Relaxed surfaces of LiInC2N4 (Pbcn)

Miller indices refer to the conventional cell with roughly a = 9.5 Å, b = 6.8 Å, c = 5.9 Å. A slab's termination, or an adsorbate's site, needn't be the most stable one. Unless it was free, the lattice is the bulk crystal's, which may come from another functional.

A (021) slab (32 C, 16 In, 16 Li and 64 N atoms), relaxed in r2SCAN:
128
Lattice="9.5671 0 0 0 13.5366 0 0 0 25.1793" pbc="T T F"
N 6.071 0.727 7.263
C 7.298 0.774 7.281
N 8.524 0.83 7.296
N 5.931 4.139 7.255
C 7.123 4.149 7.255
N 8.39 4.162 7.277
C 7.053 7.542 7.281
N 8.279 7.495 7.263
N 5.827 7.598 7.296
N 5.961 10.93 7.277
C 7.227 10.917 7.255
N 8.419 10.908 7.255
Li 5.182 2.451 8.084
Li 5.06 5.763 8.14
Li 9.169 9.219 8.084
Li 9.291 12.531 8.14
In 9.453 2.514 8.223
In 9.358 5.883 8.153
In 4.897 9.283 8.223
In 4.993 12.652 8.153
N 1.243 4.258 8.497
N 3.541 11.026 8.497
C 2.422 4.326 8.881
C 2.362 11.094 8.881
N 3.72 0.712 9.077
C 2.495 0.92 9.087
N 1.064 7.48 9.077
C 2.289 7.688 9.087
N 1.306 1.119 9.152
N 3.582 4.404 9.193
N 3.478 7.887 9.152
N 1.202 11.173 9.193
N 5.946 2.554 10.243
C 7.184 2.576 10.205
N 8.396 2.598 10.176
N 5.952 5.927 10.214
C 7.161 5.926 10.203
N 8.402 5.933 10.177
C 7.167 9.344 10.205
N 8.405 9.323 10.243
N 5.955 9.367 10.176
N 5.948 12.701 10.177
C 7.189 12.694 10.203
N 8.398 12.695 10.214
Li 0.08 0.923 10.991
In 4.737 4.273 11.05
Li 4.704 7.691 10.991
In 0.047 11.042 11.05
In 4.767 0.832 11.102
In 0.016 7.6 11.102
Li 9.429 4.209 11.349
Li 4.922 10.977 11.349
N 3.561 2.54 11.857
N 1.222 9.308 11.857
C 2.336 2.554 12.031
N 1.207 5.954 11.998
C 2.447 9.322 12.031
N 3.577 12.722 11.998
C 2.417 5.925 12.081
C 2.366 12.694 12.081
N 1.133 2.572 12.177
N 3.648 5.875 12.169
N 3.65 9.341 12.177
N 1.135 12.643 12.169
N 5.917 0.822 13.002
N 5.919 4.288 13.01
N 8.434 7.591 13.002
N 8.432 11.056 13.01
C 7.12 0.841 13.148
C 7.15 4.237 13.098
C 7.231 7.609 13.148
C 7.201 11.006 13.098
N 8.36 4.209 13.182
N 5.99 10.977 13.182
N 8.345 0.855 13.322
N 6.006 7.623 13.322
Li 0.138 5.954 13.831
Li 4.645 12.722 13.831
In 9.551 2.563 14.077
In 4.83 5.89 14.129
In 4.8 9.331 14.077
In 9.52 12.658 14.129
Li 4.863 2.471 14.188
Li 9.487 9.24 14.188
N 1.162 0.84 14.937
N 3.621 7.609 14.937
C 2.4 0.819 14.974
N 3.612 0.796 15.003
N 1.165 4.23 15.002
C 2.406 4.237 14.976
N 3.615 4.236 14.965
N 1.171 7.564 15.003
C 2.383 7.587 14.974
N 1.169 11.004 14.965
C 2.378 11.005 14.976
N 3.619 10.999 15.002
N 6.089 2.275 16.028
N 5.985 5.758 15.987
N 8.261 9.044 16.028
N 8.365 12.527 15.987
C 7.278 2.475 16.092
N 8.503 2.683 16.102
C 7.072 9.243 16.092
N 5.847 9.451 16.102
C 7.145 5.837 16.298
C 7.205 12.605 16.298
N 8.324 5.905 16.682
N 6.026 12.673 16.682
In 4.67 0.88 16.956
In 0.209 4.279 17.026
Li 4.507 4.4 17.04
In 0.114 7.648 16.956
In 4.574 11.048 17.026
Li 0.276 11.168 17.04
Li 0.398 0.944 17.096
Li 4.385 7.712 17.096
C 2.514 2.62 17.898
N 3.74 2.564 17.883
N 1.288 2.668 17.917
N 1.177 6.001 17.902
C 2.444 6.014 17.925
N 3.636 6.024 17.924
N 1.043 9.333 17.883
C 2.269 9.389 17.898
N 3.496 9.436 17.917
N 1.148 12.792 17.924
C 2.34 12.782 17.925
N 3.606 12.769 17.902
